Relaxed structures: CoAl(110) on W2C(111) (ζ-Fe2N structure)

The metal film is strained to fit the substrate, and the learned potential PET-MAD placed it. DFT then relaxed the substrate's upper half and the film's two nearest planes, with the rest of the film rigid.

The substrate's slab alone (24 C and 48 W atoms), relaxed in r2SCAN+rVV10:
72
Lattice="7.0126 0 0 0.6849 13.9934 0 0 0 27.0006" pbc="T T F"
C 0.563 4.571 5.5
C 4.412 11.567 5.5
C 2.204 1.266 5.622
W 0.336 6.705 5.623
C 6.052 8.263 5.622
W 4.184 13.702 5.623
W 2.642 4.711 5.773
W 6.491 11.707 5.773
W 5.583 4.457 6.158
W 2.419 11.454 6.158
C 5.733 2.38 6.342
C 4.114 6.001 6.308
C 2.569 9.376 6.342
C 0.95 12.998 6.308
W 0.819 2.601 6.373
W 4.668 9.598 6.373
W 3.662 2.369 6.717
W 0.498 9.366 6.717
W 5.795 0.372 6.924
W 2.631 7.369 6.924
W 1.677 0.063 7.44
W 5.526 7.06 7.44
W 0.806 5.139 7.73
W 4.655 12.136 7.73
W 3.631 4.931 8.267
W 7.48 11.927 8.267
W 5.86 3.022 8.517
W 2.696 10.019 8.517
C 3.779 2.855 8.732
C 2.195 6.405 8.719
C 0.615 9.852 8.732
C 6.044 13.402 8.719
W 1.697 2.727 8.983
W 5.546 9.723 8.983
W 3.946 0.824 9.302
W 0.782 7.821 9.302
C 1.859 0.703 9.532
C 0.277 4.201 9.532
C 5.708 7.7 9.532
C 4.126 11.198 9.532
W 6.782 0.566 9.736
W 3.618 7.562 9.736
W 5.833 5.631 10.057
W 2.669 12.628 10.057
W 1.764 5.296 10.5
W 5.612 12.293 10.5
W 3.97 3.547 10.735
W 0.806 10.544 10.735
W 6.747 3.203 11.275
W 3.583 10.199 11.275
W 2.014 1.277 11.578
W 5.862 8.274 11.578
C 6.928 1.091 11.739
C 3.764 8.088 11.739
W 4.802 0.984 11.977
W 1.638 7.981 11.977
W 3.93 6.008 12.226
W 0.766 13.004 12.226
W 6.725 5.756 12.555
C 1.824 6.026 12.636
W 3.561 12.753 12.555
C 5.672 13.023 12.636
C 3.408 2.402 12.686
C 7.256 9.398 12.686
W 1.976 3.947 12.848
W 5.824 10.944 12.848
W 4.883 3.69 13.256
W 1.719 10.687 13.256
C 6.98 3.896 13.54
C 3.816 10.892 13.54
W 7.095 1.893 13.556
W 3.931 8.89 13.556

The strained film alone (36 Al and 36 Co atoms), relaxed in r2SCAN+rVV10:
72
Lattice="7.0126 0 0 0.6849 13.9934 0 0 0 27.0006" pbc="T T F"
Al 3.331 0.667 15.516
Al 5.745 2.222 15.516
Al 1.146 3.776 15.516
Al 3.559 5.331 15.516
Al 5.973 6.886 15.516
Al 1.374 8.441 15.516
Al 3.788 9.996 15.516
Al 6.201 11.55 15.516
Al 1.602 13.105 15.516
Co 1.032 1.444 15.72
Co 3.445 2.999 15.72
Co 5.859 4.554 15.72
Co 1.26 6.108 15.72
Co 3.673 7.663 15.72
Co 6.087 9.218 15.72
Co 1.488 10.773 15.72
Co 3.902 12.328 15.72
Co 6.315 13.883 15.72
Al 6.837 0.666 17.628
Al 2.238 2.221 17.628
Al 4.652 3.776 17.628
Al 7.066 5.33 17.628
Al 2.467 6.885 17.628
Al 4.88 8.44 17.628
Al 7.294 9.995 17.628
Al 2.695 11.55 17.628
Al 5.109 13.104 17.628
Co 4.538 1.443 17.659
Co 6.951 2.998 17.659
Co 2.352 4.553 17.659
Co 4.766 6.108 17.659
Co 7.18 7.663 17.659
Co 2.581 9.217 17.659
Co 4.994 10.772 17.659
Co 7.408 12.327 17.659
Co 2.809 13.882 17.659
Al 3.331 0.666 19.638
Co 1.031 1.443 19.638
Al 5.744 2.22 19.638
Co 3.445 2.998 19.638
Al 1.145 3.775 19.638
Co 5.858 4.553 19.638
Al 3.559 5.33 19.638
Co 1.259 6.107 19.638
Al 5.972 6.885 19.638
Co 3.673 7.662 19.638
Al 1.373 8.44 19.638
Co 6.087 9.217 19.638
Al 3.787 9.994 19.638
Co 1.488 10.772 19.638
Al 6.201 11.549 19.638
Co 3.901 12.327 19.638
Al 1.602 13.104 19.638
Co 6.315 13.882 19.638
Al 6.837 0.666 21.63
Co 4.537 1.443 21.63
Al 2.238 2.22 21.63
Co 6.951 2.998 21.63
Al 4.651 3.775 21.63
Co 2.352 4.553 21.63
Al 7.065 5.33 21.63
Co 4.766 6.107 21.63
Al 2.466 6.885 21.63
Co 7.179 7.662 21.63
Al 4.88 8.44 21.63
Co 2.58 9.217 21.63
Al 7.293 9.994 21.63
Co 4.994 10.772 21.63
Al 2.694 11.549 21.63
Co 7.408 12.327 21.63
Al 5.108 13.104 21.63
Co 2.809 13.882 21.63
